Relaxed structures: amorphous Si81La14Al5 oxynitride with 19% N

A learned potential made each cell by melting and quenching, and DFT then relaxed it at 0 K.

A cell of the glass, with its volume free (Al2La5N13O53Si31), relaxed in r2SCAN+rVV10:
104
Lattice="11.0457 0 0 0 11.0457 0 0 0 11.0457" pbc="T T T"
Si 9.059 2.777 0.201
O 7.491 2.506 0.396
Si 1.983 2.825 0.568
Si 8.949 5.604 0.611
Si 0.91 5.687 0.855
O 9.754 8.923 0.898
O 10.401 6.134 1.122
O 6.442 10.065 1.178
N 1.133 1.542 1.308
O 3.37 3.087 1.352
N 1.022 4.063 1.396
Si 2.555 8.42 1.447
Si 0.754 10.901 1.426
Si 4.773 2.34 1.47
La 5.255 5.913 1.561
O 1.766 6.897 1.575
O 9.676 2.724 1.715
O 7.855 5.213 1.716
N 4.17 8.114 1.864
O 5.669 3.525 2.058
N 1.523 9.585 2.139
Si 0.235 2.764 2.186
Al 5.642 9.045 2.326
O 4.776 1.004 2.41
O 10.407 0.076 2.452
O 6.736 7.7 2.778
La 10.501 8.434 2.957
La 7.499 3.654 3.436
O 7.201 1.419 3.526
Si 5.763 0.799 3.691
N 0.276 2.325 3.812
O 5.706 5.573 3.832
Si 10.644 0.729 3.937
O 10.628 6.343 3.858
O 6.002 10.159 3.878
Si 6.677 6.818 4.163
O 8.065 6.006 4.467
O 0.563 10.645 4.542
O 8.648 9.052 4.656
O 5 1.482 4.95
O 9.592 4.068 4.937
Si 9.626 5.719 4.868
Si 7.126 9.447 5.009
N 9.572 1.271 5.177
Si 10.553 2.762 5.308
N 6.257 7.975 5.385
O 0.892 8.364 5.518
O 1.549 5.252 5.556
Si 1.257 9.93 5.794
O 2.981 2.936 5.884
O 3.449 7.458 5.884
O 2.808 10.359 5.911
Al 1.805 6.903 6.121
O 7.365 10.687 6.095
Si 4.37 2.23 6.24
Si 8.309 0.981 6.256
O 7.444 2.348 6.307
Si 1.775 3.922 6.443
O 9.714 6.286 6.38
Si 4.901 7.791 6.453
N 0.433 2.883 6.692
O 5.313 3.436 6.853
O 4.902 9.33 7.121
O 0.467 10.44 7.122
La 9.766 8.769 7.213
Si 3.756 10.472 7.224
O 4.224 0.989 7.332
Si 6.832 3.358 7.433
O 7.871 4.598 7.462
O 5.228 6.531 7.488
O 1.135 7.073 7.747
O 8.922 0.931 7.777
O 2.303 4.539 7.85
Si 8.894 5.839 7.754
N 8.106 7.245 8.156
O 2.845 10.139 8.561
La 0.653 1.189 8.665
O 10.191 5.6 8.711
O 6.701 2.861 8.959
Si 4.733 6.389 9.026
Si 0.431 6.566 9.099
O 3.922 7.755 9.226
Si 8.678 0.386 9.324
N 9.498 10.018 9.29
Si 2.401 4.481 9.445
O 3.947 5.107 9.666
Si 7.404 7.33 9.652
O 10.946 7.977 9.733
Si 3.486 9.204 9.774
N 7.072 0.388 9.873
N 2.057 2.901 9.947
O 6.883 8.806 9.92
O 6.068 6.362 9.974
O 9.547 1.651 10.129
N 1.358 5.657 10.21
Si 6.516 1.938 10.268
O 4.708 10.13 10.255
Si 10.371 9.298 10.538
Si 6.285 10.095 10.639
O 9.261 4.278 10.719
O 8.38 6.826 10.81
O 2.428 8.848 10.891
O 0.397 10.569 10.869
O 5.081 1.906 10.965

A cell of the glass, with its volume free (Al2La5N11O50Si28), relaxed in r2SCAN+rVV10:
96
Lattice="10.872 0 0 0 10.872 0 0 0 10.872" pbc="T T T"
La 5.176 7.918 0.045
Si 8.332 10.671 0.049
Si 10.77 9.003 0.207
O 5.657 1.291 0.527
N 7.405 9.347 0.549
N 2.874 1.061 0.667
O 0.938 3.319 0.678
N 3.734 3.414 0.655
O 9.767 7.916 0.94
Al 2.715 10.096 0.969
O 8.239 1.055 1.131
O 7.424 6.718 1.055
O 1.166 9.373 1.077
Si 2.305 2.589 1.22
Si 8.174 8.125 1.433
Si 6.823 1.685 1.561
O 7.117 3.251 1.739
O 3.847 9.165 2.014
La 9.675 2.994 2.281
O 4.843 6.799 2.26
O 10.597 1.008 2.503
O 2.022 2.607 2.819
La 6.347 5.114 2.841
O 6.502 1.003 2.998
Si 4.32 8.06 3.127
N 8.249 8.174 3.225
O 10.786 9.321 3.302
O 8.626 4.942 3.419
O 3.899 0.826 3.512
Si 0.009 0.012 3.696
Si 9.833 8.196 3.905
O 5.688 8.541 3.925
Si 5.332 1.373 4.009
Si 2.511 1.555 3.965
O 5.127 3.01 4.095
O 10.755 6.9 4.2
O 3.146 7.527 4.156
O 1.512 0.354 4.262
Si 7.155 8.354 4.599
O 3.846 5.042 4.703
N 9.57 2.967 4.87
N 9.841 0.206 5.021
Si 8.733 4.401 4.966
O 2.812 2.538 5.222
Si 2.994 6.329 5.239
Si 4.094 3.533 5.292
O 7.158 4.175 5.388
O 9.372 8.566 5.431
O 5.692 0.887 5.475
O 7.345 9.771 5.649
O 1.516 5.731 5.671
O 7.184 7.151 5.717
Si 10.863 6.386 5.758
Si 9.795 1.682 5.858
N 9.387 5.573 6.087
Si 9.045 10.063 6.108
N 4.723 9.323 6.368
Si 5.864 10.431 6.39
O 3.641 6.774 6.656
O 0.211 1.759 6.825
N 4.737 3.459 6.841
O 8.574 0.953 6.866
Al 6.522 3.9 6.997
Si 8.119 6.462 6.957
O 0.255 7.4 7.044
Si 4.118 8.228 7.376
O 9.659 9.685 7.581
O 7.075 5.415 7.706
O 6.345 0.161 7.804
O 2.55 8.653 7.835
O 2.326 2.592 7.956
O 7.247 2.774 8.138
Si 10.128 8.209 8.142
Si 7.534 1.192 8.167
Si 1.047 1.627 8.176
Si 3.841 3.056 8.215
N 8.769 7.229 8.335
O 1.514 0.127 8.552
La 2.064 6.302 8.738
O 4.806 7.671 8.725
Si 1.907 9.516 9.043
O 3.731 4.467 9.056
O 4.483 1.979 9.257
O 0.457 4.873 9.332
O 0.122 2.204 9.368
N 0.452 8.522 9.453
O 8.049 0.634 9.555
La 7.939 5.41 9.981
Si 0.026 3.598 10.182
O 3.071 9.481 10.195
Si 4.101 4.85 10.65
O 9.428 3.828 10.822
O 5.666 5.227 10.758
O 3.198 6.182 10.799
O 9.903 10.334 10.811
Si 4.242 1.857 10.868

A cell of the glass, with its volume free (AlLa5N12O51Si30), relaxed in r2SCAN+rVV10:
99
Lattice="10.9667 0 0 0 10.9667 0 0 0 10.9667" pbc="T T T"
O 10.414 9.187 0.192
O 6.488 1.37 0.292
N 8.041 4.868 0.407
O 1.385 10.811 0.386
O 3.558 4.29 0.491
Si 8.506 6.428 0.721
O 2.505 2.02 0.955
O 10.09 6.57 1.006
O 10.537 2.516 1.069
Si 0.519 9.764 1.308
O 4.466 7.102 1.361
O 7.495 7.341 1.618
Si 3.248 3.257 1.689
La 6.939 3.052 1.881
O 1.342 8.575 1.926
La 1.045 6.37 2.337
O 10.626 10.617 2.391
O 4.538 2.69 2.466
O 5.992 5.145 2.54
Si 5.057 6.4 2.726
O 2.278 3.973 2.833
O 8.494 0.97 2.868
Si 7.514 7.712 3.174
La 10.621 2.416 3.34
Si 9.235 10.598 3.308
O 10.513 4.86 3.441
O 3.682 6.026 3.53
N 8.607 9.018 3.557
N 5.842 7.723 3.654
O 8.341 3.72 3.761
N 8.505 6.621 4.066
Al 4.74 2.45 4.228
Si 2.897 4.764 4.284
Si 9.144 5.07 4.259
O 4.412 0.749 4.459
O 6.411 2.67 4.531
O 0.032 7.599 4.696
Si 9.399 7.948 4.69
O 1.207 1.691 4.844
O 9.934 10.819 4.803
O 3.817 3.684 5.004
N 1.678 5.51 5.053
Si 5.396 8.267 5.206
Si 7.723 3.193 5.406
O 3.844 9.204 5.493
O 6.1 9.753 5.495
Si 4.78 10.717 5.603
O 8.709 1.917 5.654
Si 0.922 6.702 5.825
N 8.95 4.54 5.89
Si 9.409 0.586 6.157
O 8.99 8.175 6.223
Si 1.261 1.075 6.3
O 5.367 7.154 6.328
O 1.875 10.518 6.397
O 1.802 7.829 6.644
Si 2.653 9.165 6.72
O 6.843 3.327 6.869
O 4.467 0.442 7.037
O 10.748 0.939 7.003
O 10.858 6.209 7.027
O 8.396 10.607 6.971
Si 9.842 4.895 7.289
N 2.2 2.065 7.396
Si 8.718 9.106 7.496
O 0.014 3.734 7.728
Si 3.664 1.471 8.039
O 3.447 9.204 8.124
La 6.026 6.116 8.184
O 7.35 8.407 8.18
Si 6.388 2.691 8.274
O 4.751 2.629 8.36
Si 1.344 3.15 8.378
N 9.937 9.138 8.641
O 7.044 1.289 8.698
N 8.978 5.375 8.655
O 2.327 4.224 9.049
O 6.777 3.898 9.311
N 3.162 0.594 9.489
Si 3.915 9.998 9.485
O 5.482 10.378 9.53
La 10.772 7.046 9.61
N 4.059 6.25 9.669
O 0.921 2.171 9.805
O 9.216 2.962 9.753
Si 8.332 4.338 9.824
Si 7.337 8.526 9.839
Si 9.574 10.031 10.022
Si 6.723 0.38 10.051
O 9.982 0.596 10.16
O 5.946 7.81 10.191
Si 2.886 5.204 10.258
O 8.417 7.399 10.31
N 7.863 10.054 10.312
Si 10.287 2.102 10.547
O 3.618 8.908 10.645
Si 2.062 1.114 10.679
Si 4.434 7.476 10.766
O 1.591 5.969 10.876

A cell of the glass, with its volume free (Al2La6N12O52Si29), relaxed in r2SCAN+rVV10:
101
Lattice="11.0374 0 0 0 11.0374 0 0 0 11.0374" pbc="T T T"
La 6.409 6.053 0.025
Si 6.683 2.287 0.127
O 3.346 4.235 0.24
O 10.056 2.23 0.279
Si 7.909 9.382 0.404
O 4.808 7.588 0.511
Si 4.818 9.157 0.538
O 6.353 9.68 0.48
O 1.886 8.663 0.628
O 8.833 10.646 0.7
N 5.268 1.995 0.958
N 1.952 2.448 1.438
O 7.819 2.361 1.385
O 8.293 8.27 1.591
Si 2.616 4.005 1.76
O 4.083 9.835 1.839
Si 9.297 2.647 2.01
O 9.905 4.128 1.955
O 1.393 5.108 1.968
O 10.236 6.665 1.972
Al 1.357 9.346 2.092
O 6.538 5.404 2.239
Si 10.924 5.279 2.449
Si 1.292 1.538 2.638
Si 9.541 7.986 2.613
O 10.668 9.142 2.627
O 10.553 1.553 2.652
O 1.5 10.984 2.687
N 3.68 4.135 3.04
O 6.33 10.31 3.117
La 5.681 2.58 3.187
Si 4.685 10.324 3.239
O 1.95 8.439 3.439
O 8.713 2.544 3.642
O 4.224 0.726 3.756
Si 6.688 5.702 3.79
O 8.832 10.969 3.885
O 1.581 2.246 4.082
O 10.823 5.365 4.099
Si 9.648 1.322 4.168
O 8.154 5.171 4.278
O 3.692 6.678 4.306
Si 7.274 10.819 4.339
Si 3.938 5.075 4.385
O 6.562 7.233 4.371
N 9.185 7.663 4.366
O 4.252 9.267 4.442
O 5.586 4.833 4.624
Si 3.058 8.117 4.589
Si 9.478 5.948 4.77
O 6.62 1.038 5.041
La 0.386 9.498 5.003
Si 7.646 8.021 5.273
O 7.334 9.582 5.387
N 10.598 1.103 5.508
Si 1.162 1.693 5.537
O 3.298 4.687 5.836
O 1.939 0.281 5.926
O 2.134 8.414 5.88
La 4.517 0.227 6.244
O 9.505 5.823 6.376
O 4.451 2.429 6.615
N 1.594 2.82 6.773
Si 3.309 3.471 6.895
N 7.634 7.675 7.002
Si 8.355 6.151 7.479
O 7.383 4.9 7.764
O 4.583 9.496 7.759
O 7.465 2.216 7.899
O 9.701 8.983 7.938
O 7.376 10.55 7.914
Si 7.977 9.056 8.086
La 0.675 0.313 8.168
Si 1.297 3.719 8.18
O 0.556 5.17 8.275
O 3.044 0.436 8.573
N 2.969 3.915 8.569
Si 7.812 0.878 8.744
Si 7.62 3.619 8.771
O 9.127 6.44 8.882
O 2.108 9.09 8.946
Si 3.537 9.912 8.861
O 9.398 0.734 9.091
O 9.241 3.633 9.107
O 0.584 2.695 9.297
Si 9.669 7.935 9.288
O 4.847 5.683 9.523
Si 0.661 5.985 9.731
Si 3.443 5.054 9.821
N 8.185 8.649 9.848
N 0.111 7.614 9.945
O 2.23 6.131 10.006
O 7.017 0.989 10.146
Si 10.391 3.399 10.184
N 6.813 3.683 10.221
Si 1.144 9.006 10.301
N 0.406 10.524 10.35
O 4.094 10.037 10.389
O 10.944 4.853 10.686
Al 9.975 0.429 10.775
La 3.458 1.653 10.777

A cell of the glass, with its volume free (Al2La5N13O53Si31), relaxed in r2SCAN+rVV10:
104
Lattice="11.3188 0 0 0 11.3188 0 0 0 11.3188" pbc="T T T"
N 3.158 7.116 0.098
O 1.41 5.007 0.326
O 7.111 1.842 0.379
O 10.439 9.548 0.369
Si 8.65 5.428 0.583
Si 2.937 5.47 0.649
La 0.581 8.041 0.626
Si 9.392 10.717 0.685
O 1.324 1.292 0.8
Si 3.575 8.706 0.842
Si 11.08 1.756 0.945
Si 6.532 9.506 0.854
Si 2.945 1.463 1.008
Si 11.267 4.765 0.957
O 5.804 6.014 0.972
O 3.217 3.025 1.451
O 7.789 4.314 1.51
O 5.042 9.131 1.533
N 9.928 0.729 1.609
O 8.738 6.665 1.649
N 11.057 3.288 1.847
O 2.278 8.866 1.783
N 7.957 10.276 1.786
Si 6.414 5.051 2.118
O 11.287 6.06 2.055
O 3.513 0.594 2.232
O 3.338 5.373 2.21
La 7.826 1.734 2.543
O 5.447 3.855 2.592
Si 3.786 3.879 2.738
O 10.417 9.4 3.119
Si 8.35 6.719 3.234
Si 8.759 9.671 3.222
O 6.978 5.864 3.421
Si 0.06 3.201 3.478
O 8.081 8.252 3.609
Si 11.216 6.098 3.707
O 0.977 1.86 3.964
N 0.713 4.67 4.102
O 9.605 6.071 4.058
O 6.201 1.151 4.196
N 3.271 3.456 4.244
O 0.513 7.504 4.188
La 3.463 0.959 4.431
Si 0.164 9.101 4.368
O 10.218 2.693 4.618
O 1.539 9.907 4.645
O 8.625 10.644 4.566
Si 2.061 4.217 5.136
Si 0.184 2.013 5.469
O 10.616 9.392 5.706
Si 6.306 1.143 5.818
Si 9.146 9.998 6.007
O 2.465 5.445 6.065
N 1.23 3.126 6.215
Al 2.283 9.522 6.225
O 3.786 10.444 6.183
O 0.103 0.693 6.344
O 8.296 8.66 6.322
O 4.943 1.794 6.419
O 7.646 1.881 6.378
O 2.648 7.906 6.43
O 6.309 10.923 6.447
O 4.762 6.372 7.001
Si 3.132 6.537 7.018
Si 5.017 10.342 7.26
O 9.154 10.938 7.349
O 1.4 10.093 7.617
O 5.374 8.82 7.7
Si 0.908 0.257 7.753
Si 1.8 2.954 7.809
O 7.237 6.86 7.82
Si 8.449 7.978 7.782
O 2.157 1.326 7.897
Si 7.89 2.209 7.98
Si 5.669 7.259 8.007
O 3.135 3.749 8.091
O 9.733 7.103 8.122
N 9.46 2.656 8.309
O 6.96 3.492 8.407
O 2.773 6.497 8.639
O 4.632 11.157 8.63
La 4.804 2.488 8.696
La 9.023 5.026 8.76
O 8.077 9.185 8.812
Si 8.397 10.773 8.82
N 7.231 0.839 8.877
O 0.628 3.214 8.899
O 11.236 0.608 8.977
Si 10.729 2.153 9.244
N 5.329 6.802 9.619
Si 3.737 6.373 9.934
Al 4.372 10.958 10.346
N 8.724 11.132 10.491
Si 7.274 0.695 10.618
O 7.657 5.767 10.625
O 3.743 4.86 10.657
O 10.541 2.27 10.83
O 3.456 9.618 10.826
O 3.732 1.19 10.896
Si 6.423 6.857 10.966
O 6.066 10.86 11.115
N 10.077 5.077 11.158
N 7.087 8.287 11.288

A cell of the glass, with its volume free (Al2La5N11O50Si28), relaxed in r2SCAN+rVV10:
96
Lattice="10.7886 0 0 0 10.7886 0 0 0 10.7886" pbc="T T T"
Si 0.891 0.786 0.169
O 2.145 6.777 0.18
O 4.78 4.107 0.28
N 7.914 6.192 0.335
Si 8.416 7.845 0.255
Si 3.311 7.806 0.53
Si 10.179 3.324 0.635
Al 3.652 0.119 0.67
O 0.577 4.392 0.951
O 2.959 9.281 1.117
O 5.845 1.772 1.256
O 7.125 3.97 1.42
Si 5.629 3.378 1.479
O 6.044 8.372 1.54
Si 7.52 5.477 1.843
O 8.799 8.207 1.824
O 8.024 0.749 1.879
N 0.877 0.974 1.866
O 9.44 2.987 2.047
La 2.626 4.852 1.978
O 3.879 7.071 1.953
O 3.542 1.069 2.158
Si 6.482 0.925 2.6
O 6.196 6.037 2.601
Si 5.368 7.39 2.577
Si 2.218 1.507 2.914
Si 8.643 1.918 2.94
O 4.969 3.612 2.967
O 8.571 5.449 3.049
N 5.737 10.435 3.149
Si 0.188 0.288 3.237
O 10.704 9.469 3.171
Si 9.444 8.426 3.264
N 2.067 3.076 3.463
N 7.107 2.201 3.671
O 9.71 1.085 3.845
La 2.36 8.568 3.836
O 2.258 6.253 3.897
O 10.222 7.15 3.911
O 5.134 8.007 4.034
O 1.621 0.378 4.071
O 10.657 4.495 4.158
Si 9.596 5.674 4.268
O 8.326 8.959 4.286
Si 5.699 2.973 4.408
Si 5.326 9.612 4.474
Si 1.114 3.605 4.733
O 4.765 1.892 5.113
O 3.842 9.87 5.078
O 5.957 4.152 5.5
Al 2.494 6.004 5.64
O 0.598 2.344 5.684
O 8.931 5.723 5.75
Si 7.942 9.324 5.824
O 6.348 9.688 5.804
O 4.174 6.068 5.918
N 1.743 4.438 6.148
O 1.904 7.635 6.183
O 8.78 10.603 6.351
Si 5.319 5.223 6.588
O 0.504 9.79 6.606
O 8.33 8.064 6.765
La 4.126 0.655 6.905
O 6.563 6.196 6.919
Si 1.196 3.063 7.033
Si 8.125 6.466 6.961
Si 1.68 8.826 7.273
Si 10.084 10.633 7.32
O 2.926 9.691 7.718
O 2.356 2.164 7.787
O 10.567 1.251 7.89
O 4.746 4.683 8.035
O 0.048 3.589 8.094
O 8.646 5.962 8.435
O 0.951 8.146 8.625
O 8.306 1.974 8.674
O 9.636 9.781 8.652
Si 9.847 2.458 8.924
N 4.697 2.222 9.132
Si 5.212 3.811 9.347
Si 2.982 2.353 9.383
O 6.779 4.246 9.446
La 0.777 5.476 9.547
Si 10.672 8.961 9.583
O 2.429 3.845 9.753
Si 8.12 5.09 9.767
N 9.384 4.031 10.078
La 7.366 0.728 10.188
N 7.402 8.932 10.232
O 9.919 7.745 10.338
O 4.58 7.866 10.284
N 2.465 1.053 10.359
N 10.481 1.897 10.465
O 0.469 10.007 10.642
O 5.192 10.361 10.696
Si 5.824 8.845 10.787
